Relaxed point defects in Sr2Zr7O16 (R-3)

Each is one defect in a periodic cell, named by the atoms that it adds and removes. Nearby atoms may have rearranged, and its site needn't be the most stable one. Unless it was free, the lattice is the bulk crystal's, which may come from another functional.

One interstitial Ni atom (NiO48Sr6Zr21, charge +2, atomic moments summing to 1.9 μB), loosely relaxed in r2SCAN:
76
Lattice="-3.2086 -1.8525 -8.9444 9.6257 -5.5574 0 0 -11.1148 0" pbc="T T T"
Sr 6.418 -14.801 -8.929
Zr 6.412 -7.409 -8.935
Sr 3.192 -5.545 -8.934
O 0.837 -8.929 -7.869
O 4.066 -14.482 -7.813
O 1.467 -12.832 -7.767
O -2.25 -11.456 -7.788
O 4.022 -11.415 -7.761
O -1.784 -7.375 -7.798
O 4.614 -7.422 -7.784
O 0.91 -5.874 -7.806
O -2.358 -3.383 -7.807
Ni 2.204 -11.162 -7.072
O 6.411 -14.835 -6.389
O 6.425 -11.089 -6.394
O 3.229 -5.535 -6.366
O -0.025 -3.69 -6.438
O 0.171 -11.049 -6.304
O 3.033 -9.421 -6.293
Zr 4.394 -15.022 -5.872
Zr 7.213 -12.934 -5.857
Zr -2.008 -10.93 -5.856
Zr 0.925 -9.109 -5.863
Zr 4.036 -7.395 -5.85
Zr 1.206 -5.309 -5.865
Zr -2.028 -3.898 -5.867
Zr 0.776 -13.029 -5.756
Zr 4.515 -10.92 -5.723
O 2.182 -14.542 -5.262
O 5.087 -13.017 -5.27
O 2.556 -11.723 -5.26
O 5.396 -8.951 -5.272
O -1.042 -8.903 -5.262
O 1.838 -7.372 -5.29
O -0.847 -5.779 -5.282
O 5.583 -5.833 -5.299
O -1.386 -1.9 -5.279
O 7.802 -16.573 -3.675
O 0.981 -9.556 -3.732
O 7.371 -9.552 -3.679
O 4.049 -7.148 -3.666
O 1.381 -5.471 -3.652
O 4.184 -3.997 -3.7
O 0.814 -12.703 -3.648
O 7.257 -12.704 -3.649
O 4.642 -11.026 -3.616
Zr 5.211 -13.171 -3.088
Zr 2.349 -11.114 -3.113
Zr 5.232 -9.017 -3.052
Zr 2.017 -7.579 -3.063
Zr 8.408 -7.6 -3.066
Zr -0.824 -5.561 -3.115
Zr 5.57 -5.541 -3.1
Zr 2.014 -3.48 -3.069
Zr 8.418 -14.601 -3.029
O 3.203 -12.954 -2.596
O 3.197 -9.256 -2.564
O -0.005 -7.407 -2.599
O 6.407 -7.378 -2.579
O -0.016 -3.691 -2.563
O 6.404 -14.804 -2.527
O 1.744 -11.134 -1.174
O 4.953 -5.547 -1.16
O 8.745 -15.094 -1.094
O 5.474 -12.641 -1.114
O 8.212 -11.12 -1.13
O 5.536 -9.509 -1.089
O 2.272 -7.059 -1.139
O 8.704 -7.064 -1.129
O 2.304 -3.947 -1.111
Zr 6.454 -11.163 -0.105
Sr 3.106 -9.238 -0.087
Sr 6.43 -7.284 -0.063
Sr 3.181 -12.935 -0.009
Sr 9.604 -9.232 -0.009
Zr 3.178 -5.495 -0.034

One interstitial Ni atom (NiO48Sr6Zr21, charge +4), loosely relaxed in r2SCAN:
76
Lattice="-3.2086 -1.8525 -8.9444 9.6257 -5.5574 0 0 -11.1148 0" pbc="T T T"
Sr 6.411 -14.804 -8.921
Zr -0.008 -7.413 -8.934
O 4.072 -14.518 -7.861
O 1.448 -12.95 -7.868
O 4.118 -11.443 -7.869
O 0.891 -8.969 -7.811
O -1.783 -7.408 -7.815
O 0.908 -5.873 -7.815
O -2.41 -11.702 -7.622
O 4.912 -7.386 -7.622
O -2.487 -3.195 -7.634
Ni 6.415 -7.429 -6.519
O -0.004 -11.124 -6.377
O 6.434 -11.12 -6.401
O 3.236 -9.253 -6.353
O 3.216 -5.573 -6.385
O -0.019 -3.692 -6.358
O 6.417 -14.866 -6.341
Zr 4.335 -14.969 -5.924
Zr 0.931 -12.96 -5.937
Zr 7.254 -12.973 -5.876
Zr 4.394 -10.978 -5.946
Zr 1.185 -9.463 -5.875
Zr 1.191 -5.365 -5.873
Zr -1.941 -4.112 -5.758
Zr -1.892 -10.779 -5.734
Zr 3.848 -7.382 -5.734
O 5.588 -8.762 -5.403
O 5.689 -6.058 -5.395
O -1.651 -1.923 -5.389
O 2.265 -14.505 -5.322
O 5.018 -13.03 -5.332
O 2.373 -11.383 -5.331
O -0.938 -8.911 -5.263
O 1.768 -7.481 -5.254
O -0.821 -5.861 -5.273
O 0.781 -12.738 -3.761
O 4.624 -10.984 -3.774
O 4.236 -4.08 -3.758
O 7.848 -16.588 -3.671
O 7.271 -12.732 -3.682
O 0.974 -9.595 -3.664
O 7.403 -9.62 -3.691
O 4.03 -7.169 -3.667
O 1.392 -5.493 -3.667
Zr 2.412 -11.121 -3.17
Zr 8.444 -14.561 -3.092
Zr 5.24 -13.191 -3.13
Zr 5.24 -9.068 -3.067
Zr 8.423 -7.64 -3.119
Zr -0.791 -5.589 -3.059
Zr 2.021 -3.519 -3.1
Zr 1.995 -7.636 -3.025
Zr 5.573 -5.572 -3.034
O 3.215 -12.973 -2.685
O 6.429 -14.828 -2.555
O 3.219 -9.283 -2.555
O 6.428 -7.422 -2.625
O 0 -3.7 -2.557
O 0.001 -7.422 -2.539
O 5.492 -12.646 -1.18
O 1.813 -11.177 -1.166
O 5.547 -9.533 -1.153
O 8.685 -7.119 -1.157
O 2.364 -4.002 -1.156
O 8.743 -15.091 -1.11
O 8.238 -11.142 -1.123
O 2.296 -7.114 -1.099
O 5.017 -5.599 -1.129
Zr 0.014 -11.125 -0.304
Zr 6.428 -11.131 -0.073
Sr 6.395 -14.797 -0.029
Sr 3.251 -12.98 -0.04
Sr 3.242 -9.269 -0.025
Sr 6.405 -7.437 -0.003
Sr 0.007 -3.735 -0.036

One interstitial Ni atom (NiO48Sr6Zr21, charge -3, atomic moments summing to 0.6 μB), loosely relaxed in r2SCAN:
76
Lattice="-3.2086 -1.8525 -8.9444 9.6257 -5.5574 0 0 -11.1148 0" pbc="T T T"
Sr -0.022 -11.098 -8.919
Zr 6.402 -7.405 -8.935
Sr 3.185 -5.548 -8.895
Sr 6.435 -11.087 -8.847
O 1.315 -12.98 -7.883
O 4.038 -14.52 -7.845
O -2.279 -11.432 -7.82
O 4.193 -11.397 -7.823
O 0.837 -8.965 -7.816
O -1.776 -7.351 -7.813
O 4.617 -7.322 -7.812
O 0.934 -5.916 -7.806
O -2.413 -3.378 -7.783
Ni 2.521 -11.837 -6.992
O -0.057 -3.75 -6.695
O 6.399 -14.803 -6.601
O 3.235 -9.203 -6.421
O -0.032 -11.137 -6.27
O 6.473 -11.097 -6.282
O 3.185 -5.515 -6.313
Zr 4.434 -15.008 -5.858
Zr 1.179 -9.47 -5.876
Zr 0.65 -13.119 -5.802
Zr 7.222 -13.004 -5.832
Zr -2.048 -10.84 -5.844
Zr 4.489 -10.824 -5.792
Zr 4.013 -7.357 -5.844
Zr 1.138 -5.265 -5.813
Zr -1.936 -3.914 -5.789
O 2.244 -14.455 -5.331
O 4.988 -12.993 -5.323
O -0.951 -8.919 -5.316
O 1.82 -7.474 -5.268
O -0.825 -5.883 -5.297
O 5.559 -5.8 -5.313
O -1.522 -1.894 -5.304
O 2.405 -11.233 -5.197
O 5.445 -8.899 -5.246
O 7.817 -16.579 -3.668
O 7.248 -12.699 -3.656
O 0.964 -9.549 -3.661
O 4.047 -7.147 -3.667
O 4.151 -4.028 -3.682
O 0.81 -12.646 -3.638
O 4.651 -11.018 -3.633
O 7.331 -9.608 -3.607
O 1.452 -5.493 -3.631
Zr 5.232 -13.241 -3.162
Zr 1.902 -3.468 -3.158
Zr 8.374 -14.58 -3.112
Zr 2.381 -11.095 -3.082
Zr 5.234 -9.002 -3.077
Zr 8.466 -7.693 -3.12
Zr 1.988 -7.611 -3.094
Zr -0.766 -5.464 -3.149
Zr 5.623 -5.505 -3.121
O 3.189 -12.966 -2.686
O -0.017 -7.378 -2.651
O 6.433 -7.38 -2.62
O 3.21 -9.244 -2.529
O 6.404 -14.818 -2.368
O -0.002 -3.688 -2.269
O 8.779 -15.086 -1.153
O 5.458 -12.65 -1.185
O 8.197 -11.167 -1.166
O 4.975 -5.611 -1.152
O 2.374 -3.994 -1.165
O 1.78 -11.142 -1.134
O 5.559 -9.518 -1.131
O 2.269 -7.082 -1.136
O 8.689 -7.042 -1.135
Sr 3.19 -12.977 -0.119
Zr 6.426 -11.164 -0.13
Sr -0.009 -7.396 -0.075
Sr 6.418 -7.379 -0.013
Zr 3.199 -5.514 -0.018

One interstitial Ni atom (NiO48Sr6Zr21, charge +1, atomic moments summing to 1 μB), loosely relaxed in r2SCAN:
76
Lattice="-3.2086 -1.8525 -8.9444 9.6257 -5.5574 0 0 -11.1148 0" pbc="T T T"
Sr 6.418 -14.797 -8.921
Zr 3.219 -12.967 -8.929
Sr 0.019 -11.09 -8.931
Zr 0.011 -7.387 -8.937
O -2.219 -3.419 -7.911
O 4.086 -14.517 -7.807
O 1.448 -12.904 -7.802
O 4.127 -11.453 -7.79
O -2.287 -11.425 -7.815
O 0.843 -8.947 -7.807
O -1.788 -7.328 -7.798
O 0.934 -5.885 -7.798
O 4.745 -7.441 -7.729
Ni 5.714 -8.984 -7.051
O 6.426 -14.792 -6.382
O 6.405 -10.954 -6.373
O 3.157 -9.242 -6.398
O 3.224 -5.535 -6.383
O 0.087 -3.696 -6.42
O -0.01 -11.089 -6.338
Zr 4.403 -15.01 -5.855
Zr 0.863 -12.919 -5.853
Zr 7.242 -12.906 -5.868
Zr -2.024 -10.888 -5.864
Zr 1.154 -9.441 -5.857
Zr 1.238 -5.349 -5.853
Zr 4.341 -10.963 -5.828
Zr 3.948 -7.351 -5.755
Zr -1.826 -3.93 -5.796
O 2.268 -14.483 -5.265
O 5.05 -12.999 -5.299
O 2.346 -11.355 -5.273
O -0.983 -8.891 -5.28
O 1.812 -7.447 -5.253
O -0.82 -5.789 -5.283
O 5.564 -5.788 -5.27
O -1.342 -1.939 -5.282
O 5.284 -8.949 -5.171
O 7.816 -16.583 -3.688
O 0.86 -12.697 -3.656
O 7.265 -12.686 -3.675
O 0.97 -9.558 -3.664
O 7.41 -9.565 -3.695
O 1.391 -5.464 -3.658
O 4.209 -3.983 -3.669
O 4.589 -11.052 -3.632
O 4.021 -7.084 -3.627
Zr 8.444 -14.578 -3.111
Zr 5.23 -13.151 -3.073
Zr 2.393 -11.107 -3.09
Zr 8.438 -7.574 -3.08
Zr -0.822 -5.554 -3.064
Zr 5.593 -5.54 -3.076
Zr 2.04 -3.472 -3.083
Zr 5.231 -9.05 -3.047
Zr 2 -7.585 -3.043
O 3.216 -12.953 -2.58
O 3.216 -9.23 -2.553
O -0.009 -7.394 -2.573
O 6.418 -7.402 -2.605
O 0.005 -3.678 -2.564
O 6.44 -14.8 -2.548
O 8.766 -15.09 -1.136
O 5.526 -12.647 -1.123
O 1.84 -11.093 -1.139
O 8.208 -11.122 -1.13
O 5.564 -9.551 -1.115
O 2.278 -7.069 -1.106
O 8.717 -7.035 -1.146
O 5.003 -5.569 -1.122
O 2.361 -3.996 -1.142
Zr 0.073 -11.043 -0.108
Sr 0.029 -3.737 -0.063
Sr 6.435 -14.816 -0.009
Sr 3.257 -12.966 -0.013
Sr 6.386 -7.413 -0.007

One interstitial Ni atom (NiO48Sr6Zr21, charge +3, atomic moments summing to 1 μB), loosely relaxed in r2SCAN:
76
Lattice="-3.2086 -1.8525 -8.9444 9.6257 -5.5574 0 0 -11.1148 0" pbc="T T T"
Sr 6.418 -14.822 -8.915
Zr -0.005 -7.422 -8.939
O 4.072 -14.521 -7.853
O 1.443 -12.952 -7.845
O 4.127 -11.44 -7.847
O 0.88 -8.969 -7.818
O -1.783 -7.409 -7.816
O 0.92 -5.891 -7.817
O -2.354 -11.597 -7.702
O 4.812 -7.382 -7.697
O -2.489 -3.186 -7.628
Ni 6.42 -7.42 -6.537
O 0.014 -11.117 -6.377
O 6.443 -11.122 -6.405
O 3.213 -9.263 -6.384
O 3.216 -5.562 -6.359
O -0.019 -3.721 -6.393
O 6.404 -14.856 -6.326
Zr 4.331 -14.964 -5.918
Zr 0.877 -12.968 -5.914
Zr 7.249 -12.97 -5.873
Zr 4.406 -10.942 -5.915
Zr 1.19 -9.47 -5.874
Zr 1.196 -5.37 -5.87
Zr -1.896 -10.792 -5.78
Zr 3.87 -7.402 -5.779
Zr -1.95 -4.093 -5.749
O 5.701 -6.07 -5.406
O 2.241 -14.505 -5.312
O 5.018 -13.02 -5.321
O 2.376 -11.38 -5.316
O -0.939 -8.913 -5.281
O 5.523 -8.858 -5.343
O 1.775 -7.485 -5.266
O -0.821 -5.856 -5.266
O -1.53 -1.938 -5.342
O 4.227 -4.076 -3.754
O 7.837 -16.581 -3.686
O 0.811 -12.735 -3.732
O 7.273 -12.733 -3.681
O 4.618 -11.015 -3.733
O 0.972 -9.596 -3.671
O 7.409 -9.618 -3.676
O 4.033 -7.163 -3.679
O 1.396 -5.494 -3.665
Zr 2.406 -11.133 -3.16
Zr 8.438 -14.566 -3.106
Zr 5.238 -13.184 -3.119
Zr 5.233 -9.067 -3.084
Zr 8.431 -7.631 -3.121
Zr -0.792 -5.589 -3.055
Zr 5.578 -5.575 -3.058
Zr 2.025 -3.516 -3.097
Zr 2 -7.634 -3.047
O 3.22 -12.986 -2.659
O 6.423 -14.827 -2.557
O 3.215 -9.281 -2.562
O 0.004 -7.423 -2.552
O 6.43 -7.423 -2.63
O 0.005 -3.701 -2.558
O 5.499 -12.642 -1.168
O 1.806 -11.188 -1.167
O 8.701 -7.106 -1.159
O 8.736 -15.077 -1.134
O 8.236 -11.141 -1.119
O 5.554 -9.543 -1.149
O 2.295 -7.109 -1.116
O 5.008 -5.602 -1.148
O 2.356 -4.001 -1.145
Zr 0.002 -11.093 -0.27
Zr 6.423 -11.115 -0.051
Sr 6.411 -14.815 -0.016
Sr 3.26 -12.977 -0.034
Sr 3.225 -9.274 -0.019
Sr 6.416 -7.425 -0.002
Sr -0.002 -3.73 -0.031

One interstitial Ni atom (NiO96Sr12Zr42), loosely relaxed in r2SCAN:
151
Lattice="6.4171 -11.1148 0 -3.2086 -9.2623 8.9444 -9.6257 -1.8525 -8.9444" pbc="T T T"
O -5.552 -8.97 -7.82
O -8.766 -3.409 -7.818
O -6.419 -11.113 -6.36
O -3.216 -9.253 -6.405
O -9.629 -5.557 -6.362
O -6.448 -3.693 -6.372
Zr -5.588 -12.957 -5.865
Zr -2.03 -10.893 -5.866
Zr -5.242 -9.468 -5.864
Zr -8.801 -7.397 -5.869
Zr -5.228 -5.365 -5.865
Zr -8.456 -3.915 -5.859
O -4.186 -14.504 -5.279
O -1.433 -13.024 -5.266
O -4.06 -11.351 -5.292
O -7.389 -8.938 -5.294
O -4.604 -7.486 -5.274
O -7.268 -5.808 -5.279
O -5.026 -16.6 -3.672
O -2.241 -15.135 -3.669
O -5.569 -12.72 -3.678
O -8.232 -11.034 -3.68
O -1.825 -11.032 -3.673
O -5.449 -9.576 -3.676
O 0.974 -9.571 -3.669
O -8.785 -7.166 -3.68
O -2.36 -7.154 -3.665
O -5.03 -5.483 -3.662
O -2.215 -4.031 -3.65
O 0.813 -12.688 -3.638
Zr -4.393 -14.607 -3.09
Zr -7.612 -13.173 -3.109
Zr -1.215 -13.168 -3.075
Zr -4.024 -11.113 -3.114
Zr 2.377 -11.121 -3.089
Zr -7.607 -9.031 -3.117
Zr -1.18 -9.043 -3.091
Zr -10.827 -7.612 -3.093
Zr -4.407 -7.605 -3.092
Zr -7.25 -5.563 -3.093
Zr -0.812 -5.571 -3.072
Zr -4.403 -3.498 -3.074
O -6.416 -14.819 -2.553
O -3.218 -12.963 -2.592
O -9.629 -9.26 -2.562
O -3.206 -9.25 -2.566
O -6.419 -7.403 -2.605
O 0.009 -7.412 -2.583
O -3.212 -1.857 -2.604
O -0.007 -14.815 -2.548
O -7.321 -12.614 -1.175
O -4.593 -11.114 -1.161
O -7.284 -9.51 -1.163
O -4.126 -18.194 -1.142
O -7.847 -16.707 -1.142
O -1.431 -16.703 -1.14
O -4.07 -15.114 -1.139
O -0.925 -12.64 -1.129
O -11.054 -11.144 -1.141
O 1.785 -11.143 -1.134
O -0.863 -9.559 -1.138
O -4.123 -7.077 -1.138
O 2.295 -7.09 -1.135
O -1.417 -5.589 -1.125
O -4.077 -4.002 -1.132
O -0.917 -1.524 -1.137
Zr -6.384 -11.062 -0.135
Sr -6.415 -18.525 -0.005
Zr -3.208 -16.669 -0.003
Sr -6.418 -14.83 -0.011
Sr 0 -14.822 -0.006
Sr -9.629 -12.97 0.002
Sr -3.195 -12.97 0.004
Sr 3.211 -12.968 -0.001
Zr 0.003 -11.116 -0.003
Sr -3.197 -9.256 -0.012
Sr 3.212 -9.265 -0.009
Sr -9.635 -9.247 -0.015
Sr -6.414 -7.399 -0.002
Sr 0.006 -7.413 0.006
Zr -3.202 -5.562 0
Sr 0.002 -3.702 -0.009
O -5.506 -20.699 1.127
O -2.34 -18.222 1.131
O -4.988 -16.639 1.131
O -8.713 -15.169 1.139
O -2.28 -15.157 1.135
O -5.443 -12.72 1.071
O 0.867 -12.675 1.128
O -1.769 -11.077 1.135
O 4.638 -11.085 1.129
O -8.273 -11.03 1.094
O -5.492 -9.582 1.106
O 0.919 -9.589 1.128
O -2.342 -7.118 1.131
O -4.982 -5.532 1.131
O 1.425 -5.528 1.125
O -2.292 -4.032 1.129
Ni -7.077 -12.265 1.891
O 3.21 -12.968 2.543
O -6.413 -7.42 2.543
O -0.002 -7.411 2.547
O -3.238 -20.339 2.591
O -6.394 -14.826 2.631
O 0.019 -14.829 2.583
O -3.154 -12.983 2.553
O -3.211 -9.269 2.587
Zr -2.026 -18.725 3.085
Zr -5.583 -16.665 3.089
Zr 0.842 -16.675 3.084
Zr -1.98 -14.632 3.09
Zr 4.404 -14.618 3.083
Zr -5.137 -13.22 3.131
Zr 1.187 -13.182 3.08
Zr -8.877 -11.051 3.141
Zr -2.359 -11.104 3.089
Zr -5.227 -9.076 3.065
Zr 1.198 -9.057 3.08
Zr -2.03 -7.627 3.085
O -4.182 -18.197 3.673
O -1.374 -16.75 3.667
O -4.009 -15.094 3.679
O 2.37 -15.067 3.664
O -7.433 -12.663 3.722
O -0.947 -12.65 3.672
O -4.567 -11.21 3.67
O 1.819 -11.188 3.657
O -7.283 -9.5 3.666
O -0.843 -9.507 3.663
O -4.179 -7.103 3.66
O -1.397 -5.633 3.663
O 0.851 -16.437 5.271
O -1.796 -14.75 5.283
O 0.981 -13.287 5.271
O -2.356 -10.872 5.279
O -5.032 -9.197 5.26
O -2.239 -7.732 5.27
Zr 2.03 -18.322 5.849
Zr -1.189 -16.879 5.857
Zr 2.382 -14.832 5.852
Zr -1.171 -12.755 5.856
Zr -4.401 -11.319 5.859
Zr -0.827 -9.272 5.854
O 3.207 -16.677 6.346
O 0.008 -11.114 6.349
O 0.005 -18.529 6.393
O -3.194 -12.966 6.395
O 2.345 -18.823 7.803
O -0.856 -13.262 7.81
Zr -0.002 -14.825 8.936
Zr -3.205 -9.26 8.94

One interstitial Ni atom (NiO96Sr12Zr42, charge -2), relaxed in r2SCAN:
151
Lattice="6.4171 -11.1148 0 -3.2086 -9.2623 8.9444 -9.6257 -1.8525 -8.9444" pbc="T T T"
Zr -3.228 -12.964 -8.916
O -5.556 -8.986 -7.81
O -8.759 -3.427 -7.825
O -3.21 -9.261 -6.406
O -6.415 -3.71 -6.398
O -6.421 -11.127 -6.339
O -9.658 -5.53 -6.281
Zr -2.02 -10.91 -5.856
Zr -5.24 -9.495 -5.854
Zr -8.808 -7.403 -5.864
Zr -5.232 -5.364 -5.855
Zr -8.449 -3.921 -5.859
Zr -5.647 -13.006 -5.796
O -4.11 -14.39 -5.315
O -1.383 -13.031 -5.288
O -4.055 -11.33 -5.255
O -7.384 -8.943 -5.271
O -4.605 -7.496 -5.278
O -7.258 -5.813 -5.278
O -2.233 -15.132 -3.686
O 0.836 -12.731 -3.679
O -8.246 -11.033 -3.67
O -1.809 -11.049 -3.665
O -5.446 -9.569 -3.659
O 0.982 -9.581 -3.678
O -2.366 -7.177 -3.667
O -5.031 -5.486 -3.676
O -2.24 -4.039 -3.672
O -4.959 -16.604 -3.63
O -5.597 -12.64 -3.612
O -8.764 -7.175 -3.642
Zr -4.502 -14.592 -3.13
Zr -7.57 -13.266 -3.127
Zr -1.23 -13.188 -3.098
Zr -4.039 -11.13 -3.081
Zr 2.381 -11.121 -3.101
Zr -7.61 -9.054 -3.092
Zr -1.18 -9.061 -3.074
Zr -10.817 -7.623 -3.062
Zr -4.423 -7.633 -3.103
Zr -7.264 -5.569 -3.091
Zr -0.82 -5.582 -3.101
Zr -4.416 -3.483 -3.121
O -0.012 -14.821 -2.561
O -3.232 -12.978 -2.602
O -3.208 -9.266 -2.551
O -6.42 -7.411 -2.595
O 0.008 -7.423 -2.599
O -3.213 -1.86 -2.629
O -9.631 -9.273 -2.533
O -6.421 -14.816 -2.28
O 1.767 -11.153 -1.158
O -4.157 -7.113 -1.154
O -1.45 -5.616 -1.164
O -4.113 -3.984 -1.172
O -4.127 -18.205 -1.105
O -7.863 -16.73 -1.144
O -1.424 -16.704 -1.133
O -4.048 -15.119 -1.135
O -7.344 -12.613 -1.136
O -0.933 -12.644 -1.147
O -11.033 -11.163 -1.114
O -4.629 -11.142 -1.116
O -0.873 -9.561 -1.13
O -7.283 -9.55 -1.132
O 2.285 -7.094 -1.136
O -0.918 -1.514 -1.148
Sr 3.203 -12.957 -0.079
Zr -3.253 -5.55 -0.103
Sr -6.425 -18.515 -0.011
Zr -3.213 -16.644 -0.021
Sr -0.003 -14.802 0.003
Sr -9.615 -12.976 -0.005
Sr -3.216 -12.983 -0.01
Zr -6.435 -11.132 -0.026
Zr 0.004 -11.143 0.023
Sr -9.627 -9.263 0.001
Sr -3.217 -9.278 0
Sr 3.216 -9.283 0.01
Sr -6.427 -7.419 0.003
Sr 0.005 -7.422 0.015
Sr 0.001 -3.712 0.016
Sr -6.418 -14.822 0.074
O -5.486 -20.699 1.135
O -2.337 -18.228 1.133
O -8.705 -15.161 1.143
O -2.273 -15.149 1.138
O -5.557 -12.672 1.148
O 0.82 -12.672 1.14
O -8.204 -11.083 1.135
O -1.788 -11.1 1.134
O 4.674 -11.045 1.15
O -5.51 -9.59 1.136
O 0.925 -9.605 1.122
O -2.363 -7.193 1.125
O -5.012 -5.537 1.092
O 1.444 -5.525 1.146
O -2.307 -3.927 1.064
O -4.978 -16.638 1.151
Ni -1.909 -5.531 1.968
O 3.186 -12.889 2.28
O -3.207 -12.991 2.543
O -3.21 -20.37 2.591
O -6.419 -14.829 2.628
O 0.03 -14.817 2.604
O -3.224 -9.328 2.6
O 0.007 -7.462 2.55
O -6.411 -7.412 2.555
Zr -2.024 -18.731 3.074
Zr -5.585 -16.676 3.097
Zr 0.855 -16.662 3.066
Zr -1.974 -14.623 3.092
Zr -5.229 -13.191 3.095
Zr 1.271 -13.171 3.139
Zr -2.37 -11.151 3.091
Zr -8.81 -11.104 3.081
Zr -5.226 -9.073 3.084
Zr 1.201 -9.072 3.095
Zr 4.334 -14.381 3.155
Zr -2.024 -7.733 3.161
O 2.384 -15.093 3.618
O -4.185 -18.215 3.673
O -1.397 -16.744 3.658
O -4.041 -15.075 3.669
O -0.979 -12.679 3.686
O -7.393 -12.65 3.657
O -4.604 -11.216 3.681
O 1.737 -11.162 3.652
O -0.843 -9.554 3.684
O -7.267 -9.512 3.658
O -4.171 -7.137 3.665
O -1.323 -5.732 3.77
O 0.85 -16.453 5.241
O -1.816 -14.76 5.284
O 0.922 -13.335 5.322
O -2.364 -10.898 5.285
O -5.039 -9.195 5.273
O -2.269 -7.805 5.328
Zr -1.178 -16.881 5.849
Zr 2.444 -14.739 5.807
Zr 2.036 -18.303 5.854
Zr -1.18 -12.764 5.87
Zr -4.401 -11.33 5.855
Zr -0.806 -9.304 5.888
O 3.213 -16.655 6.324
O 0.005 -18.53 6.405
O -3.218 -12.986 6.406
O 0.022 -11.144 6.352
O 2.355 -18.809 7.81
O -0.872 -13.269 7.828
Zr 0.024 -14.835 8.919

One interstitial Ni atom (NiO96Sr12Zr42, charge -4), loosely relaxed in r2SCAN:
151
Lattice="6.4171 -11.1148 0 -3.2086 -9.2623 8.9444 -9.6257 -1.8525 -8.9444" pbc="T T T"
O -5.561 -8.986 -7.838
O -8.783 -3.423 -7.778
Ni -7.09 -6.292 -6.976
O -3.204 -9.26 -6.665
O -6.376 -3.668 -6.392
O -6.41 -11.092 -6.308
O -9.622 -5.609 -6.261
Zr -5.6 -12.94 -5.847
Zr -2.066 -10.816 -5.786
Zr -5.135 -9.471 -5.817
Zr -8.947 -7.599 -5.78
Zr -5.123 -5.299 -5.78
Zr -8.433 -3.923 -5.83
O -4.167 -14.499 -5.274
O -4.042 -11.416 -5.306
O -7.376 -8.933 -5.3
O -4.635 -7.449 -5.303
O -1.375 -13.057 -5.231
O -7.212 -5.682 -5.169
O -5.031 -16.582 -3.681
O -5.565 -12.741 -3.669
O 0.998 -9.584 -3.685
O -2.241 -15.119 -3.616
O 0.862 -12.727 -3.637
O -8.171 -11.069 -3.605
O -1.749 -11.066 -3.614
O -5.492 -9.609 -3.642
O -8.792 -7.115 -3.62
O -2.37 -7.105 -3.619
O -4.944 -5.477 -3.623
O -2.202 -4.009 -3.644
Zr -4.376 -14.581 -3.091
Zr -7.597 -13.182 -3.07
Zr -1.203 -13.178 -3.064
Zr 2.385 -11.133 -3.079
Zr -3.991 -11.022 -3.122
Zr -1.302 -9.051 -3.134
Zr -7.692 -9.044 -3.12
Zr -10.759 -7.729 -3.122
Zr -4.367 -7.707 -3.119
Zr -0.808 -5.573 -3.082
Zr -7.216 -5.572 -3.048
Zr -4.37 -3.496 -3.044
O -3.211 -12.929 -2.595
O -6.411 -7.428 -2.622
O -0.012 -7.436 -2.636
O -3.187 -1.854 -2.573
O -6.398 -14.825 -2.521
O -6.395 -3.707 -2.53
O -9.622 -9.279 -2.254
O -3.213 -9.257 -2.26
O -7.799 -16.736 -1.163
O 2.283 -7.131 -1.168
O -4.114 -18.167 -1.146
O -1.393 -16.705 -1.098
O -4.047 -15.096 -1.128
O -7.338 -12.656 -1.103
O -0.916 -12.666 -1.102
O -11.07 -11.183 -1.117
O -4.649 -11.163 -1.126
O 1.792 -11.168 -1.128
O -7.247 -9.556 -1.12
O -0.834 -9.586 -1.144
O -4.138 -7.055 -1.126
O -1.42 -5.599 -1.124
O -4.063 -3.978 -1.099
O -0.914 -1.542 -1.115
Sr -6.379 -18.538 -0.081
Sr -0.01 -7.445 -0.087
Zr -3.228 -16.685 0.005
Sr -6.387 -14.83 0.024
Sr 0.005 -14.82 0.014
Sr -9.622 -12.962 0.015
Sr -3.206 -12.953 -0.005
Sr 3.224 -12.969 0.023
Zr -12.799 -11.107 0.025
Zr -6.402 -11.097 -0.027
Zr 0.01 -11.091 0.007
Sr 3.21 -9.276 0.036
Sr -6.404 -7.427 -0.018
Zr -3.202 -5.604 0.018
Sr 0.013 -3.718 0.028
Sr -9.628 -9.27 0.107
Sr -3.196 -9.253 0.102
O -2.33 -18.241 1.14
O -4.949 -16.627 1.15
O -8.63 -15.123 1.125
O -2.273 -15.143 1.143
O 0.874 -12.692 1.144
O 4.622 -11.087 1.138
O 1.344 -5.602 1.078
O -4.99 -5.522 1.147
O -2.268 -4.019 1.131
O -5.491 -20.742 1.169
O -5.542 -12.677 1.154
O -8.18 -11.06 1.166
O -1.773 -11.088 1.152
O -5.476 -9.6 1.166
O 0.95 -9.646 1.158
O -2.391 -7.105 1.175
O -0.043 -7.487 2.281
O -3.19 -12.97 2.548
O -6.403 -7.42 2.539
O -6.354 -14.834 2.632
O 0.012 -14.828 2.608
O 3.214 -12.966 2.559
O -3.227 -20.371 2.656
O -3.186 -9.268 2.651
Zr -2.014 -18.751 3.092
Zr -5.631 -16.76 3.146
Zr 0.84 -16.678 3.096
Zr -2.004 -14.622 3.091
Zr 4.424 -14.613 3.092
Zr -5.204 -13.188 3.099
Zr 1.194 -13.178 3.094
Zr -8.8 -11.094 3.118
Zr -2.363 -11.113 3.114
Zr -5.202 -9.059 3.115
Zr 1.174 -8.997 3.151
Zr -1.934 -7.656 3.175
O -4.118 -18.162 3.637
O -1.512 -5.631 3.644
O -1.374 -16.753 3.656
O -4.019 -15.051 3.704
O 2.361 -15.066 3.662
O -0.958 -12.672 3.676
O -7.346 -12.62 3.7
O -4.583 -11.193 3.686
O 1.822 -11.195 3.694
O -0.818 -9.605 3.667
O -7.244 -9.509 3.68
O -4.196 -7.119 3.697
O 0.846 -16.443 5.28
O -1.792 -14.757 5.286
O 0.997 -13.291 5.286
O -2.356 -10.905 5.285
O -5.024 -9.203 5.297
O -2.295 -7.807 5.346
Zr -1.213 -16.915 5.828
Zr 2.436 -14.838 5.832
Zr -0.759 -9.196 5.837
Zr 2.024 -18.319 5.868
Zr -1.161 -12.745 5.863
Zr -4.379 -11.332 5.882
O 3.241 -16.696 6.304
O 0.013 -11.104 6.349
O 0 -18.541 6.41
O -3.181 -12.98 6.431
O 2.344 -18.823 7.826
O -0.824 -13.272 7.794
Zr 0.033 -14.896 8.867
